Relaxed structures: Cmcm ZrSi2(010) on F-43m InP(100)

5 cells of ZrSi2(010) on 4 of InP(100), with [201] along [01-1]; the film is strained by +1.6% and +1.1% in the plane and −0.8% along its normal. The learned potential PET-MAD placed the film on the substrate, for up to three pairs of terminations. DFT then relaxed up to 6 Å on each side of the interface, with the rest of the substrate held and the rest of the film rigid, and the same atoms of each slab alone.

The interface (32 In, 32 P, 40 Si and 20 Zr atoms), relaxed in r2SCAN+rVV10:
124
Lattice="0 8.3241 0 -8.3241 0 0 0 0 51.2" pbc="T T F"
P -4.158 2.026 6.814
P -8.32 6.188 6.814
In -5.768 2.087 8.637
In -2.56 2.091 8.647
In -1.606 6.25 8.637
In -6.722 6.253 8.647
P -6.248 0.008 10.048
P -2.081 0.005 10.045
P -6.243 4.167 10.045
P -2.086 4.17 10.048
In -0.003 0.025 11.544
In -0.002 4.137 11.539
In -4.165 4.187 11.544
In -4.164 8.3 11.539
P -4.162 2.081 13.008
P 0 2.081 13.008
P -4.162 6.243 13.008
P 0 6.243 13.008
In -6.243 2.081 14.479
In -2.081 2.081 14.479
In -6.243 6.243 14.479
In -2.081 6.243 14.479
P -6.243 0 15.951
P -2.081 0 15.951
P -6.243 4.162 15.951
P -2.081 4.162 15.951
In -4.162 0 17.422
In 0 0 17.422
In -4.162 4.162 17.422
In 0 4.162 17.422
P -4.162 2.081 18.894
P 0 2.081 18.894
P -4.162 6.243 18.894
P 0 6.243 18.894
In -6.243 2.081 20.365
In -2.081 2.081 20.365
In -6.243 6.243 20.365
In -2.081 6.243 20.365
P -6.243 0 21.837
P -2.081 0 21.837
P -6.243 4.162 21.837
P -2.081 4.162 21.837
In -4.162 0 23.308
In 0 0 23.308
In -4.162 4.162 23.308
In 0 4.162 23.308
P -4.162 2.081 24.78
P 0 2.081 24.78
P -4.162 6.243 24.78
P 0 6.243 24.78
In -6.285 2.097 26.268
In -2.039 2.062 26.267
In -6.213 6.239 26.253
In -2.111 6.247 26.252
P -1.976 4.167 27.704
P -6.352 8.317 27.708
P -6.215 4.173 27.76
P -2.108 8.312 27.76
In -4.267 0.357 29.115
In -4.058 3.795 29.116
In -8.262 4.728 29.238
In -0.067 7.753 29.246
P -8.305 2.076 30.341
P -4.147 6.239 30.251
Si -4.148 2.075 31.129
Si -7.464 0.433 31.707
Si -0.831 3.716 31.697
Si -5.795 5.452 31.671
Si -2.5 7.022 31.669
Zr -8.309 6.237 32.189
Zr -1.709 1.252 32.324
Zr -6.585 2.897 32.326
Zr -3.333 4.534 32.332
Zr -4.961 7.94 32.332
Si -3.343 0.407 34.439
Si -5.812 1.272 34.439
Si -8.309 2.074 34.398
Si -2.482 2.877 34.439
Si -4.95 3.743 34.44
Si -7.453 4.583 34.407
Si -1.637 5.397 34.402
Si -4.147 6.236 34.389
Si -6.656 7.077 34.402
Si -0.841 7.89 34.407
Zr -7.476 0.41 36.556
Zr -4.147 2.075 36.556
Zr -0.817 3.74 36.556
Zr -5.812 5.405 36.556
Zr -2.482 7.069 36.556
Si -1.649 1.242 37.337
Si -6.643 2.907 37.337
Si -3.313 4.572 37.337
Si -8.308 6.237 37.337
Si -4.978 7.902 37.337
Si -3.312 0.407 38.87
Si -8.306 2.072 38.87
Si -4.977 3.736 38.87
Si -1.647 5.401 38.87
Si -6.641 7.066 38.87
Zr -5.809 1.24 39.652
Zr -2.479 2.905 39.652
Zr -7.474 4.569 39.652
Zr -4.144 6.234 39.652
Zr -0.815 7.899 39.652
Si -7.474 0.411 41.796
Si -1.648 1.239 41.799
Si -4.144 2.076 41.796
Si -6.643 2.904 41.799
Si -0.815 3.741 41.796
Si -3.313 4.569 41.799
Si -5.809 5.406 41.796
Si -8.307 6.234 41.799
Si -2.479 7.071 41.796
Si -4.978 7.898 41.799
Zr -3.316 0.406 43.906
Zr -8.311 2.071 43.906
Zr -4.981 3.736 43.906
Zr -1.651 5.4 43.906
Zr -6.646 7.065 43.906
Si -5.814 1.238 44.431
Si -2.484 2.903 44.431
Si -7.479 4.567 44.431
Si -4.149 6.232 44.431
Si -0.82 7.897 44.431

The strained slab of Cmcm ZrSi2(010) alone (40 Si and 20 Zr atoms), relaxed in r2SCAN+rVV10:
60
Lattice="0 8.3241 0 -8.3241 0 0 0 0 25.92" pbc="T T F"
Si -7.472 0.406 6.74
Si -4.142 2.07 6.741
Si -0.812 3.736 6.741
Si -5.806 5.4 6.742
Si -2.477 7.065 6.74
Zr -1.644 1.238 7.231
Zr -6.639 2.903 7.231
Zr -3.31 4.567 7.231
Zr -8.303 6.232 7.231
Zr -4.975 7.897 7.231
Si -3.309 0.405 9.334
Si -5.806 1.238 9.335
Si -8.304 2.07 9.334
Si -2.477 2.903 9.335
Si -4.974 3.735 9.334
Si -7.472 4.568 9.335
Si -1.644 5.4 9.334
Si -4.142 6.233 9.335
Si -6.639 7.065 9.334
Si -0.812 7.898 9.335
Zr -7.471 0.406 11.464
Zr -4.142 2.071 11.464
Zr -0.812 3.735 11.464
Zr -5.807 5.4 11.464
Zr -2.477 7.065 11.464
Si -1.643 1.238 12.245
Si -6.638 2.903 12.245
Si -3.308 4.567 12.245
Si -8.303 6.232 12.245
Si -4.973 7.897 12.245
Si -3.307 0.402 13.778
Si -8.301 2.067 13.778
Si -4.972 3.732 13.778
Si -1.642 5.397 13.778
Si -6.636 7.061 13.778
Zr -5.804 1.235 14.56
Zr -2.474 2.9 14.56
Zr -7.469 4.565 14.56
Zr -4.139 6.229 14.56
Zr -0.81 7.894 14.56
Si -7.469 0.407 16.704
Si -1.643 1.235 16.707
Si -4.139 2.071 16.704
Si -6.638 2.899 16.707
Si -0.81 3.736 16.704
Si -3.308 4.564 16.707
Si -5.804 5.401 16.704
Si -8.302 6.229 16.707
Si -2.474 7.066 16.704
Si -4.973 7.894 16.707
Zr -3.311 0.401 18.814
Zr -8.306 2.066 18.814
Zr -4.976 3.731 18.814
Zr -1.647 5.396 18.814
Zr -6.641 7.061 18.814
Si -5.809 1.233 19.339
Si -2.479 2.898 19.339
Si -7.474 4.563 19.339
Si -4.144 6.228 19.339
Si -0.815 7.892 19.339

The interface (32 In, 32 P, 40 Si and 20 Zr atoms), relaxed in r2SCAN+rVV10:
124
Lattice="0 8.3241 0 -8.3241 0 0 0 0 51.2" pbc="T T F"
P -4.158 2.026 6.805
P -8.32 6.188 6.805
In -5.768 2.087 8.627
In -2.56 2.091 8.637
In -1.606 6.25 8.627
In -6.722 6.253 8.637
P -6.248 0.008 10.038
P -2.081 0.005 10.035
P -6.243 4.167 10.035
P -2.086 4.17 10.038
In -0.003 0.025 11.534
In -0.002 4.137 11.53
In -4.165 4.187 11.534
In -4.164 8.3 11.53
P -4.162 2.081 12.998
P 0 2.081 12.998
P -4.162 6.243 12.998
P 0 6.243 12.998
In -6.243 2.081 14.47
In -2.081 2.081 14.47
In -6.243 6.243 14.47
In -2.081 6.243 14.47
P -6.243 0 15.941
P -2.081 0 15.941
P -6.243 4.162 15.941
P -2.081 4.162 15.941
In -4.162 0 17.413
In 0 0 17.413
In -4.162 4.162 17.413
In 0 4.162 17.413
P -4.162 2.081 18.884
P 0 2.081 18.884
P -4.162 6.243 18.884
P 0 6.243 18.884
In -6.243 2.081 20.356
In -2.081 2.081 20.356
In -6.243 6.243 20.356
In -2.081 6.243 20.356
P -6.243 0 21.827
P -2.081 0 21.827
P -6.243 4.162 21.827
P -2.081 4.162 21.827
In -4.162 0 23.299
In 0 0 23.299
In -4.162 4.162 23.299
In 0 4.162 23.299
P -4.162 2.081 24.77
P 0 2.081 24.77
P -4.162 6.243 24.77
P 0 6.243 24.77
In -6.281 2.018 26.218
In -6.204 6.306 26.218
In -2.031 2.039 26.292
In -2.131 6.283 26.292
P -6.244 4.163 27.545
P -6.241 0 27.767
P -2.076 4.161 27.763
P -2.081 -0.001 27.866
In -4.248 3.406 28.956
In -8.232 4.921 28.967
In -4.232 0.423 29.348
In -8.252 7.912 29.347
P -7.876 2.943 30.632
P -4.586 5.371 30.634
Zr -5.413 2.556 31.906
Zr -2.067 4.16 31.891
Zr -7.046 5.766 31.91
Zr -0.39 0.892 32.02
Zr -3.743 7.428 32.015
Si -2.906 1.659 32.356
Si -1.229 6.66 32.362
Si -6.229 8.322 32.547
Si -7.874 3.366 32.849
Si -4.584 4.955 32.852
Si -4.551 0.874 34.059
Si -1.319 2.489 34.114
Si -2.816 5.833 34.116
Si -7.906 7.447 34.063
Si -6.23 4.161 34.323
Zr -2.067 8.323 34.943
Zr -7.073 1.647 34.953
Zr -3.735 3.337 34.973
Zr -0.4 4.984 34.973
Zr -5.383 6.675 34.953
Si -0.402 0.833 37.08
Si -2.9 1.662 37.083
Si -5.396 2.498 37.08
Si -7.894 3.326 37.083
Si -2.067 4.162 37.08
Si -4.564 4.991 37.083
Si -7.061 5.827 37.08
Si -1.235 6.656 37.083
Si -3.732 7.492 37.08
Si -6.229 8.321 37.083
Zr -4.566 0.834 39.208
Zr -1.236 2.498 39.208
Zr -6.23 4.163 39.208
Zr -2.901 5.828 39.208
Zr -7.895 7.493 39.208
Si -2.067 0.001 39.989
Si -7.062 1.666 39.989
Si -3.732 3.331 39.989
Si -0.402 4.995 39.989
Si -5.397 6.66 39.989
Si -0.407 0.827 41.539
Si -5.402 2.492 41.539
Si -2.072 4.157 41.539
Si -7.067 5.822 41.539
Si -3.737 7.487 41.539
Zr -2.906 1.657 42.265
Zr -7.9 3.322 42.265
Zr -4.57 4.987 42.265
Zr -1.241 6.652 42.265
Zr -6.235 8.317 42.265
Si -4.568 0.823 44.42
Si -7.07 1.663 44.423
Si -1.239 2.488 44.42
Si -3.74 3.327 44.423
Si -6.233 4.153 44.42
Si -0.41 4.992 44.423
Si -2.903 5.818 44.42
Si -5.405 6.657 44.423
Si -7.898 7.482 44.42
Si -2.075 8.322 44.423

The strained slab of Cmcm ZrSi2(010) alone (40 Si and 20 Zr atoms), relaxed in r2SCAN+rVV10:
60
Lattice="0 8.3241 0 -8.3241 0 0 0 0 25.6" pbc="T T F"
Zr -0.399 0.83 6.611
Zr -5.394 2.495 6.611
Zr -2.065 4.16 6.612
Zr -7.06 5.825 6.611
Zr -3.73 7.49 6.612
Si -2.897 1.662 6.961
Si -7.891 3.327 6.95
Si -4.563 4.992 6.955
Si -1.233 6.657 6.961
Si -6.227 8.322 6.96
Si -4.562 0.83 8.648
Si -1.231 2.496 8.646
Si -6.227 4.159 8.645
Si -2.898 5.824 8.647
Si -7.891 7.49 8.648
Zr -7.059 1.662 9.52
Zr -3.729 3.327 9.52
Zr -0.4 4.992 9.52
Zr -5.395 6.657 9.52
Zr -2.064 8.322 9.52
Si -0.4 0.831 11.625
Si -2.897 1.66 11.628
Si -5.394 2.496 11.625
Si -7.892 3.325 11.628
Si -2.065 4.161 11.625
Si -4.562 4.989 11.628
Si -7.059 5.825 11.625
Si -1.233 6.654 11.628
Si -3.729 7.49 11.625
Si -6.227 8.319 11.628
Zr -4.563 0.832 13.753
Zr -1.234 2.497 13.753
Zr -6.228 4.161 13.753
Zr -2.898 5.826 13.753
Zr -7.893 7.491 13.753
Si -2.065 -0.001 14.534
Si -7.059 1.664 14.534
Si -3.73 3.329 14.534
Si -0.4 4.994 14.534
Si -5.395 6.658 14.534
Si -0.405 0.826 16.083
Si -5.4 2.49 16.083
Si -2.07 4.155 16.083
Si -7.064 5.82 16.083
Si -3.735 7.485 16.083
Zr -2.903 1.655 16.809
Zr -7.898 3.32 16.809
Zr -4.568 4.985 16.809
Zr -1.238 6.65 16.809
Zr -6.233 8.315 16.809
Si -4.566 0.821 18.965
Si -7.067 1.661 18.968
Si -1.236 2.486 18.965
Si -3.738 3.325 18.968
Si -6.231 4.151 18.965
Si -0.408 4.99 18.968
Si -2.901 5.816 18.965
Si -5.403 6.655 18.968
Si -7.896 7.481 18.965
Si -2.073 8.32 18.968

The interface (32 In, 32 P, 40 Si and 20 Zr atoms), relaxed in r2SCAN+rVV10:
124
Lattice="0 8.3241 0 -8.3241 0 0 0 0 50.4" pbc="T T F"
In -0.001 0.005 7.313
In -4.163 4.167 7.313
P -4.161 1.784 7.518
P 0.001 2.387 7.52
P -8.323 5.946 7.518
P -4.161 6.549 7.52
In -6.242 2.08 9.073
In -2.084 2.08 9.074
In -6.246 6.242 9.074
In -2.08 6.242 9.073
P -6.236 4.16 10.562
P -2.088 4.161 10.561
P -6.25 8.323 10.561
P -2.074 8.322 10.562
In -4.162 0 12.025
In 0 0 12.025
In -4.162 4.162 12.025
In 0 4.162 12.025
P -4.162 2.081 13.496
P 0 2.081 13.496
P -4.162 6.243 13.496
P 0 6.243 13.496
In -6.243 2.081 14.968
In -2.081 2.081 14.968
In -6.243 6.243 14.968
In -2.081 6.243 14.968
P -6.243 0 16.439
P -2.081 0 16.439
P -6.243 4.162 16.439
P -2.081 4.162 16.439
In -4.162 0 17.911
In 0 0 17.911
In -4.162 4.162 17.911
In 0 4.162 17.911
P -4.162 2.081 19.382
P 0 2.081 19.382
P -4.162 6.243 19.382
P 0 6.243 19.382
In -6.243 2.081 20.854
In -2.081 2.081 20.854
In -6.243 6.243 20.854
In -2.081 6.243 20.854
P -6.243 0 22.325
P -2.081 0 22.325
P -6.243 4.162 22.325
P -2.081 4.162 22.325
In -4.162 0 23.797
In 0 0 23.797
In -4.162 4.162 23.797
In 0 4.162 23.797
P -4.146 2.085 25.206
P -0.059 2.065 25.316
P -8.301 6.235 25.3
P -4.178 6.265 25.269
In -6.209 2.145 26.673
In -2.093 6.201 26.75
In -2.186 1.923 26.809
In -6.231 6.347 26.843
P -2.454 4.122 28.154
P -6.074 4.222 28.315
P -2.196 8.227 28.488
In -5.619 0.25 28.597
P -8.267 7.624 28.594
In -0.069 3.368 28.753
Zr -7.167 6.047 30.495
Zr -0.469 0.933 30.591
Zr -5.475 2.755 30.594
Zr -2.154 4.348 30.746
Zr -3.716 7.723 30.694
Si -4.618 5.24 31.24
Si -6.269 0.221 31.348
Si -2.979 1.894 31.297
Si -1.294 6.781 31.335
Si -7.975 3.532 31.421
Si -6.271 4.401 32.817
Si -7.957 7.697 32.826
Si -4.618 1.046 32.853
Si -1.314 2.701 32.888
Si -2.975 6.029 32.888
Zr -2.121 0.201 33.672
Zr -7.119 1.88 33.669
Zr -3.808 3.538 33.664
Zr -0.447 5.211 33.681
Zr -5.469 6.873 33.665
Si -6.292 0.21 35.791
Si -0.465 1.046 35.788
Si -2.962 1.875 35.791
Si -5.459 2.711 35.788
Si -7.957 3.539 35.791
Si -2.13 4.375 35.788
Si -4.627 5.204 35.791
Si -7.124 6.04 35.788
Si -1.297 6.869 35.791
Si -3.794 7.705 35.788
Zr -4.628 1.047 37.916
Zr -1.298 2.711 37.916
Zr -6.293 4.376 37.916
Zr -2.963 6.041 37.916
Zr -7.958 7.706 37.916
Si -2.13 0.214 38.698
Si -7.124 1.879 38.698
Si -3.795 3.544 38.698
Si -0.465 5.208 38.698
Si -5.459 6.873 38.698
Si -0.47 1.04 40.247
Si -5.465 2.705 40.247
Si -2.135 4.37 40.247
Si -7.129 6.035 40.247
Si -3.8 7.7 40.247
Zr -6.298 0.206 40.973
Zr -2.968 1.87 40.973
Zr -7.963 3.535 40.973
Zr -4.633 5.2 40.973
Zr -1.303 6.865 40.973
Si -2.138 0.211 43.131
Si -4.631 1.036 43.128
Si -7.132 1.875 43.131
Si -1.301 2.701 43.128
Si -3.803 3.54 43.131
Si -6.296 4.366 43.128
Si -0.473 5.205 43.131
Si -2.966 6.031 43.128
Si -5.468 6.87 43.131
Si -7.961 7.695 43.128
